Relaxed structures from a DFT study of CNH2 adsorbed on Rh(111) precovered with 4.0 C per nm²

They can include metastable forms and reference structures, such as a clean host or a free molecule. Learned potentials proposed many of the starting structures, and made any amorphous part.

A slab (C5H2NRh64), relaxed in rev-vdW-DF2 with the first 32 atoms held:
72
Lattice="10.7803 0 0 -5.3901 9.336 0 0 0 22.5" pbc="T T F"
Rh 0 1.556 6
Rh 2.695 1.556 6
Rh 5.39 1.556 6
Rh 8.085 1.556 6
Rh -1.347 3.89 6
Rh 1.347 3.89 6
Rh 4.043 3.89 6
Rh 6.738 3.89 6
Rh -2.695 6.224 6
Rh 0 6.224 6
Rh 2.695 6.224 6
Rh 5.39 6.224 6
Rh -4.043 8.558 6
Rh -1.348 8.558 6
Rh 1.348 8.558 6
Rh 4.043 8.558 6
Rh 1.347 0.778 8.2
Rh 4.043 0.778 8.2
Rh 6.738 0.778 8.2
Rh 9.433 0.778 8.2
Rh 0 3.112 8.2
Rh 2.695 3.112 8.2
Rh 5.39 3.112 8.2
Rh 8.085 3.112 8.2
Rh -1.347 5.446 8.2
Rh 1.347 5.446 8.2
Rh 4.043 5.446 8.2
Rh 6.738 5.446 8.2
Rh -2.695 7.78 8.2
Rh 0 7.78 8.2
Rh 2.695 7.78 8.2
Rh 5.39 7.78 8.2
Rh 1.346 7.009 10.347
Rh 6.729 7.011 10.347
Rh 0 0.003 10.379
Rh 2.688 0.001 10.372
Rh 5.396 0.001 10.37
Rh 8.084 0.003 10.379
Rh 1.338 2.335 10.355
Rh 4.038 2.349 10.382
Rh 6.735 2.336 10.351
Rh 9.428 2.339 10.401
Rh -2.694 4.666 10.365
Rh 0.005 4.666 10.365
Rh 2.694 4.67 10.372
Rh 5.397 4.67 10.373
Rh -1.353 7.019 10.38
Rh 4.042 7.01 10.37
Rh 4.04 3.931 12.536
Rh -1.353 3.959 12.53
Rh -1.355 8.6 12.529
Rh 2.735 1.534 12.62
Rh 5.332 1.535 12.619
Rh 1.346 3.941 12.606
Rh 6.738 3.935 12.606
Rh -2.655 6.199 12.618
Rh -0.062 6.2 12.618
Rh 2.74 6.207 12.607
Rh 5.332 6.202 12.613
Rh -4.021 8.591 12.61
Rh 1.314 8.592 12.605
Rh 4.023 8.577 12.613
Rh -0.039 1.562 12.745
Rh 8.11 1.554 12.724
C 1.337 7.009 13.612
C 6.728 7.008 13.616
C 1.435 2.406 13.666
C 6.659 2.385 13.656
C 9.52 0.602 13.996
N 9.514 0.525 15.328
H 3.672 9.079 15.799
H 9.831 1.307 15.898

A slab (C5H2NRh64), relaxed in rev-vdW-DF2 with the first 32 atoms held:
72
Lattice="10.7803 0 0 -5.3901 9.336 0 0 0 22.5" pbc="T T F"
Rh 0 1.556 6
Rh 2.695 1.556 6
Rh 5.39 1.556 6
Rh 8.085 1.556 6
Rh -1.347 3.89 6
Rh 1.347 3.89 6
Rh 4.043 3.89 6
Rh 6.738 3.89 6
Rh -2.695 6.224 6
Rh 0 6.224 6
Rh 2.695 6.224 6
Rh 5.39 6.224 6
Rh -4.043 8.558 6
Rh -1.348 8.558 6
Rh 1.348 8.558 6
Rh 4.043 8.558 6
Rh 1.347 0.778 8.2
Rh 4.043 0.778 8.2
Rh 6.738 0.778 8.2
Rh 9.433 0.778 8.2
Rh 0 3.112 8.2
Rh 2.695 3.112 8.2
Rh 5.39 3.112 8.2
Rh 8.085 3.112 8.2
Rh -1.347 5.446 8.2
Rh 1.347 5.446 8.2
Rh 4.043 5.446 8.2
Rh 6.738 5.446 8.2
Rh -2.695 7.78 8.2
Rh 0 7.78 8.2
Rh 2.695 7.78 8.2
Rh 5.39 7.78 8.2
Rh -0.001 0.001 10.346
Rh 4.038 2.34 10.35
Rh -0.003 4.672 10.347
Rh 2.706 0.001 10.372
Rh 8.095 -0.001 10.359
Rh -1.344 2.328 10.376
Rh 1.347 2.332 10.378
Rh 6.732 2.337 10.363
Rh -2.694 4.674 10.368
Rh 2.674 4.672 10.382
Rh 5.382 4.664 10.37
Rh -1.34 6.994 10.384
Rh 1.347 6.996 10.371
Rh 4.046 7.01 10.363
Rh 6.732 7.005 10.367
Rh -0.01 9.329 10.375
Rh 8.035 1.566 12.546
Rh -1.366 8.527 12.536
Rh 2.675 1.528 12.6
Rh 5.448 1.529 12.608
Rh -0.016 1.593 12.603
Rh -1.408 3.835 12.602
Rh 1.359 3.867 12.6
Rh 4.017 3.946 12.613
Rh 2.73 6.244 12.622
Rh -3.986 8.547 12.606
Rh 3.998 8.538 12.598
Rh 1.355 8.604 12.618
Rh 6.75 3.851 12.66
Rh 5.342 6.224 12.658
Rh -2.679 6.27 12.666
Rh -0.003 6.256 12.718
C 4.047 2.339 13.602
C -5.385 9.331 13.598
C -0.04 4.542 13.655
C 6.733 5.439 13.682
C 1.368 7.113 13.894
N 1.46 7.064 15.232
H 1.021 6.301 15.747
H 2.136 7.645 15.723

A slab (C5H2NRh64), relaxed in rev-vdW-DF2 with the first 32 atoms held:
72
Lattice="10.7803 0 0 -5.3901 9.336 0 0 0 22.5" pbc="T T F"
Rh 0 1.556 6
Rh 2.695 1.556 6
Rh 5.39 1.556 6
Rh 8.085 1.556 6
Rh -1.347 3.89 6
Rh 1.347 3.89 6
Rh 4.043 3.89 6
Rh 6.738 3.89 6
Rh -2.695 6.224 6
Rh 0 6.224 6
Rh 2.695 6.224 6
Rh 5.39 6.224 6
Rh -4.043 8.558 6
Rh -1.348 8.558 6
Rh 1.348 8.558 6
Rh 4.043 8.558 6
Rh 1.347 0.778 8.2
Rh 4.043 0.778 8.2
Rh 6.738 0.778 8.2
Rh 9.433 0.778 8.2
Rh 0 3.112 8.2
Rh 2.695 3.112 8.2
Rh 5.39 3.112 8.2
Rh 8.085 3.112 8.2
Rh -1.347 5.446 8.2
Rh 1.347 5.446 8.2
Rh 4.043 5.446 8.2
Rh 6.738 5.446 8.2
Rh -2.695 7.78 8.2
Rh 0 7.78 8.2
Rh 2.695 7.78 8.2
Rh 5.39 7.78 8.2
Rh 9.422 2.337 10.347
Rh -1.35 7.003 10.348
Rh 0 0.007 10.354
Rh 8.084 0.007 10.378
Rh 1.344 2.349 10.385
Rh 4.045 2.343 10.366
Rh 6.724 2.349 10.388
Rh -2.692 4.67 10.377
Rh 0 4.662 10.37
Rh 2.707 4.655 10.38
Rh 5.383 4.664 10.357
Rh -4.037 7.003 10.373
Rh 1.342 7.011 10.371
Rh 4.034 6.997 10.365
Rh -2.693 9.335 10.372
Rh -0.014 9.334 10.358
Rh 1.359 3.941 12.536
Rh -4.105 8.589 12.544
Rh 0.021 1.519 12.61
Rh 2.606 1.508 12.602
Rh 5.429 1.493 12.609
Rh 8.035 1.545 12.633
Rh -1.333 3.92 12.607
Rh 6.774 3.897 12.599
Rh -2.739 6.221 12.607
Rh 0.041 6.183 12.614
Rh 2.643 6.24 12.632
Rh 5.398 6.327 12.601
Rh -1.349 8.602 12.598
Rh 1.371 8.579 12.631
Rh 4.033 8.551 12.64
Rh 4.018 3.908 12.733
C 4.003 2.187 13.63
C 9.427 2.341 13.636
C 5.499 4.793 13.642
C -1.343 7.005 13.599
C 2.776 7.729 13.92
N 2.722 7.767 15.257
H 2.197 7.066 15.777
H 3.079 8.572 15.769
